Relaxed surfaces of Eu3Ge5 (P-62m)

Miller indices refer to the conventional cell with roughly a = 7.0 Å, c = 4.5 Å. A slab's termination, or an adsorbate's site, needn't be the most stable one. Unless it was free, the lattice is the bulk crystal's, which may come from another functional.

A (10-10) slab (12 Eu and 20 Ge atoms), relaxed in RPBE with the first 10 atoms held:
32
Lattice="7.238 0 0 0 8.9554 0 0 0 26.2068" pbc="T T F"
Eu 2.352 0 11.804
Eu 2.352 4.478 11.804
Ge 7.237 2.239 11.912
Ge 7.237 6.717 11.912
Ge 4.654 2.239 12.208
Ge 4.654 6.717 12.208
Eu 6.155 0 14
Ge 1.541 2.239 13.999
Eu 6.155 4.478 14
Ge 1.541 6.717 13.999
Ge 4.865 2.239 7.646
Ge 4.865 6.717 7.646
Eu 2.637 0 7.77
Eu 2.637 4.478 7.77
Ge 1.152 2.239 9.549
Ge 1.152 6.717 9.549
Eu 6.042 0 9.807
Ge 3.699 2.239 9.835
Eu 6.042 4.478 9.807
Ge 3.699 6.717 9.835
Ge 4.737 2.239 15.916
Ge 4.737 6.717 15.916
Ge 0.063 2.239 16.116
Ge 0.063 6.717 16.116
Eu 2.457 0 16.184
Eu 2.457 4.478 16.184
Eu 6.057 0 18.188
Eu 6.057 4.478 18.188
Ge 3.749 2.239 18.312
Ge 3.749 6.717 18.312
Ge 1.237 2.239 18.378
Ge 1.237 6.717 18.378

A (10-10) slab with N added as an adsorbate (12 Eu, 20 Ge and 1 N atoms), relaxed in RPBE with the first 22 atoms held:
33
Lattice="7.238 0 0 0 8.9554 0 0 0 26.2068" pbc="T T F"
Ge 1.237 2.239 6.579
Ge 3.749 2.239 6.645
Ge 1.237 6.717 6.579
Ge 3.749 6.717 6.645
Eu 6.057 0 6.768
Eu 6.057 4.478 6.768
Eu 2.457 0 8.773
Ge 0.063 2.239 8.841
Eu 2.457 4.478 8.773
Ge 0.063 6.717 8.841
Ge 4.737 2.239 9.041
Ge 4.737 6.717 9.041
Eu 6.155 0 10.957
Ge 1.541 2.239 10.958
Eu 6.155 4.478 10.957
Ge 1.541 6.717 10.958
Ge 4.654 2.239 12.749
Ge 4.654 6.717 12.749
Ge 7.237 2.239 13.045
Ge 7.237 6.717 13.045
Eu 2.352 0 13.153
Eu 2.352 4.478 13.153
Eu 6.023 0.034 15.143
Ge 3.666 2.235 15.147
Eu 6.019 4.442 15.143
Ge 3.737 6.717 15.087
Ge 1.143 6.715 15.338
Ge 1.15 2.236 15.411
Ge 4.795 2.244 17.334
Eu 2.525 4.681 17.357
Eu 2.546 8.74 17.357
Ge 4.964 6.697 17.462
N 3.281 6.705 18.208

A (10-10) slab with N added as an adsorbate (12 Eu, 20 Ge and 1 N atoms, net moment 0.1 μB), relaxed in RPBE with the first 22 atoms held:
33
Lattice="7.238 0 0 0 8.9554 0 0 0 26.2068" pbc="T T F"
Ge 1.237 2.239 6.579
Ge 3.749 2.239 6.645
Ge 1.237 6.717 6.579
Ge 3.749 6.717 6.645
Eu 6.057 0 6.768
Eu 6.057 4.478 6.768
Eu 2.457 0 8.773
Ge 0.063 2.239 8.841
Eu 2.457 4.478 8.773
Ge 0.063 6.717 8.841
Ge 4.737 2.239 9.041
Ge 4.737 6.717 9.041
Eu 6.155 0 10.957
Ge 1.541 2.239 10.958
Eu 6.155 4.478 10.957
Ge 1.541 6.717 10.958
Ge 4.654 2.239 12.749
Ge 4.654 6.717 12.749
Ge 7.237 2.239 13.045
Ge 7.237 6.717 13.045
Eu 2.352 0 13.153
Eu 2.352 4.478 13.153
Eu 6.067 4.478 15.037
Eu 5.971 0 15.116
Ge 3.722 2.324 15.16
Ge 3.722 6.631 15.16
Ge 1.126 2.267 15.387
Ge 1.126 6.689 15.387
Eu 2.46 0 17.05
Eu 2.648 4.478 17.141
N 4.85 0 17.373
Ge 4.935 1.899 17.529
Ge 4.935 7.057 17.529

A (10-10) slab with N added as an adsorbate (12 Eu, 20 Ge and 1 N atoms, net moment 0.1 μB), relaxed in RPBE with the first 22 atoms held:
33
Lattice="7.238 0 0 0 8.9554 0 0 0 26.2068" pbc="T T F"
Ge 1.237 2.239 6.579
Ge 3.749 2.239 6.645
Ge 1.237 6.717 6.579
Ge 3.749 6.717 6.645
Eu 6.057 0 6.768
Eu 6.057 4.478 6.768
Eu 2.457 0 8.773
Ge 0.063 2.239 8.841
Eu 2.457 4.478 8.773
Ge 0.063 6.717 8.841
Ge 4.737 2.239 9.041
Ge 4.737 6.717 9.041
Eu 6.155 0 10.957
Ge 1.541 2.239 10.958
Eu 6.155 4.478 10.957
Ge 1.541 6.717 10.958
Ge 4.654 2.239 12.749
Ge 4.654 6.717 12.749
Ge 7.237 2.239 13.045
Ge 7.237 6.717 13.045
Eu 2.352 0 13.153
Eu 2.352 4.478 13.153
Eu 6.046 0 14.955
Eu 5.921 4.478 14.955
Ge 3.74 2.222 15.213
Ge 3.74 6.734 15.213
Ge 1.157 2.201 15.365
Ge 1.157 6.755 15.365
Eu 2.678 0 17.075
N 5.967 4.478 17.395
Eu 1.234 4.478 17.477
Ge 4.541 3.144 17.697
Ge 4.541 5.811 17.697

A (11-21) slab (24 Eu and 40 Ge atoms, net moment 0.1 μB), relaxed in r2SCAN with the first 24 atoms held:
64
Lattice="11.3402 0 0 0 12.4139 0 0 0 26.5698" pbc="T T F"
Ge 6.242 2.068 12.165
Ge 0.572 4.139 12.165
Ge 0.572 8.274 12.165
Ge 6.242 10.346 12.165
Eu 3.054 2.136 12.597
Eu 8.724 4.071 12.597
Eu 8.724 8.343 12.597
Eu 3.054 10.278 12.597
Eu 8.653 0 12.685
Eu 2.982 6.207 12.685
Ge 11.237 1.86 12.992
Ge 5.567 4.347 12.992
Ge 5.567 8.067 12.992
Ge 11.237 10.554 12.992
Ge 5.328 0 13.285
Ge 10.998 6.207 13.285
Ge 9.645 2.068 14.942
Ge 3.975 4.139 14.942
Ge 3.975 8.274 14.942
Ge 9.645 10.346 14.942
Eu 6.458 2.136 15.374
Eu 0.788 4.071 15.374
Eu 0.788 8.343 15.374
Eu 6.458 10.278 15.374
Ge 8.8 4.17 9.33
Ge 8.8 8.243 9.33
Ge 8.87 0 9.402
Ge 3.038 2.045 9.385
Ge 3.038 10.369 9.385
Eu 5.29 0 9.841
Eu 11.077 2.099 9.828
Eu 11.077 10.315 9.828
Eu 5.325 4.081 9.856
Eu 11.037 6.207 9.874
Eu 5.325 8.332 9.856
Ge 7.675 2.068 10.057
Ge 7.675 10.346 10.057
Ge 2.184 4.205 10.206
Ge 7.6 6.207 10.166
Ge 2.184 8.209 10.206
Ge 1.978 0 10.309
Eu 6.383 6.207 15.392
Eu 0.745 0 15.459
Ge 3.273 1.919 15.805
Ge 8.978 4.378 15.753
Ge 8.978 8.036 15.753
Ge 3.273 10.495 15.805
Ge 1.625 2.078 17.748
Ge 7.377 4.121 17.719
Ge 1.809 6.207 17.694
Ge 7.377 8.293 17.719
Ge 1.625 10.336 17.748
Ge 7.565 0 17.876
Eu 9.783 2.163 18.064
Eu 4.063 4.118 18.103
Eu 4.063 8.296 18.103
Eu 9.783 10.251 18.064
Eu 4.044 0 18.17
Eu 9.796 6.207 18.235
Ge 0.74 4.185 18.614
Ge 0.74 8.229 18.614
Ge 6.354 2.032 18.657
Ge 6.428 6.207 18.73
Ge 6.354 10.382 18.657

A (11-21) slab (24 Eu and 40 Ge atoms), relaxed in r2SCAN with the first 32 atoms held:
64
Lattice="11.3402 0 0 0 12.4139 0 0 0 24.9126" pbc="T T F"
Ge 10.775 2.068 10.507
Ge 5.105 4.139 10.507
Ge 5.105 8.274 10.507
Ge 10.775 10.346 10.507
Eu 7.587 2.136 10.939
Eu 1.917 4.071 10.939
Eu 1.917 8.343 10.939
Eu 7.587 10.278 10.939
Eu 1.845 0 11.027
Eu 7.515 6.207 11.027
Ge 4.429 1.86 11.335
Ge 10.1 4.347 11.335
Ge 10.1 8.067 11.335
Ge 4.429 10.554 11.335
Ge 9.861 0 11.628
Ge 4.191 6.207 11.628
Ge 2.838 2.068 13.285
Ge 8.508 4.139 13.285
Ge 8.508 8.274 13.285
Ge 2.838 10.346 13.285
Eu 10.991 2.136 13.717
Eu 5.321 4.071 13.717
Eu 5.321 8.343 13.717
Eu 10.991 10.278 13.717
Eu 5.249 0 13.805
Eu 10.919 6.207 13.805
Ge 7.833 1.86 14.112
Ge 2.163 4.347 14.112
Ge 2.163 8.067 14.112
Ge 7.833 10.554 14.112
Ge 1.924 0 14.405
Ge 7.594 6.207 14.405
Ge 7.566 2.044 7.729
Ge 1.896 4.163 7.729
Ge 1.896 8.25 7.729
Ge 7.566 10.37 7.729
Eu 9.844 0 8.224
Eu 4.23 2.165 8.208
Eu 9.901 4.042 8.208
Eu 4.174 6.207 8.224
Eu 9.901 8.371 8.208
Eu 4.23 10.249 8.208
Ge 1.042 2.002 8.541
Ge 6.712 4.205 8.541
Ge 6.712 8.209 8.541
Ge 1.042 10.412 8.541
Ge 6.428 0 8.55
Ge 0.758 6.207 8.55
Ge 6.232 2.08 16.036
Ge 0.562 4.127 16.036
Ge 0.562 8.287 16.036
Ge 6.232 10.334 16.036
Eu 3.046 2.094 16.513
Eu 8.716 4.113 16.513
Eu 8.716 8.301 16.513
Eu 3.046 10.32 16.513
Eu 8.77 0 16.594
Eu 3.1 6.207 16.594
Ge 11.207 1.951 16.839
Ge 5.537 4.256 16.839
Ge 5.537 8.158 16.839
Ge 11.207 10.463 16.839
Ge 5.461 0 17.151
Ge 11.131 6.207 17.151

A (21-31) slab (30 Eu and 50 Ge atoms), relaxed in r2SCAN with the first 30 atoms held:
80
Lattice="11.339 0 0 -2.2794 16.6586 0 0 0 25.7343" pbc="T T F"
Ge 2.153 5.456 11.397
Ge 1.013 13.785 11.397
Eu 5.31 5.932 11.501
Eu 4.17 14.261 11.501
Ge 5.553 0.837 11.794
Ge 4.413 9.167 11.794
Ge 8.499 6.171 11.87
Ge 7.36 14.5 11.87
Eu 8.714 0.897 12.278
Eu 7.575 9.226 12.278
Ge 7.589 3.889 12.415
Ge 6.45 12.218 12.415
Ge 0.564 1.233 12.559
Ge -0.576 9.562 12.559
Eu -0.432 4.28 12.859
Eu -1.572 12.609 12.859
Ge 10.088 7.307 13.467
Ge 8.948 15.636 13.467
Eu 1.906 7.783 13.571
Eu 0.766 16.112 13.571
Ge 2.149 2.689 13.864
Ge 5.095 8.022 13.94
Ge 1.009 11.018 13.864
Ge 3.956 16.352 13.94
Eu 5.31 2.748 14.348
Eu 4.171 11.078 14.348
Ge 4.185 5.74 14.485
Ge 3.046 14.069 14.485
Ge 8.499 3.084 14.629
Ge 7.359 11.413 14.629
Ge 3.862 2.478 7.698
Ge 2.723 10.807 7.698
Eu 3.035 5.45 8.159
Eu 1.896 13.779 8.159
Ge 3.187 0.224 8.284
Ge 2.047 8.554 8.284
Ge 6.082 5.874 8.399
Ge 4.943 14.203 8.399
Eu 6.369 0.521 8.772
Eu 5.229 8.851 8.772
Ge 5.681 3.519 9.073
Ge 4.541 11.848 9.073
Eu 8.698 4.113 9.47
Eu 7.559 12.443 9.47
Ge 7.75 7.169 9.673
Ge 6.611 15.498 9.673
Ge 0.498 4.453 9.764
Ge -0.642 12.782 9.764
Eu -0.387 7.463 10.12
Eu -1.527 15.792 10.12
Ge -0.298 2.185 10.391
Ge -1.438 10.514 10.391
Ge 2.82 7.714 10.515
Ge 1.68 16.043 10.515
Eu 2.961 2.453 10.785
Eu 1.822 10.783 10.785
Eu 7.578 6.141 14.967
Eu 6.438 14.471 14.967
Ge 7.805 0.862 15.546
Ge 6.665 9.192 15.546
Eu 11.008 1.199 15.664
Eu 9.868 9.528 15.664
Ge 2.86 1.547 15.993
Ge 1.72 9.876 15.993
Ge 10.076 4.222 16.053
Ge 8.936 12.551 16.053
Eu 1.792 4.675 16.423
Eu 0.652 13.004 16.423
Ge 0.929 7.666 16.554
Ge -0.21 15.995 16.554
Ge 5.072 5.011 16.68
Ge 3.933 13.34 16.68
Eu 4.112 8.048 17.028
Eu 2.973 16.377 17.028
Ge 4.354 2.798 17.543
Ge 3.215 11.127 17.543
Eu 7.549 3.307 17.662
Eu 6.409 11.637 17.662
Ge 6.609 6.332 17.999
Ge 5.469 14.661 17.999
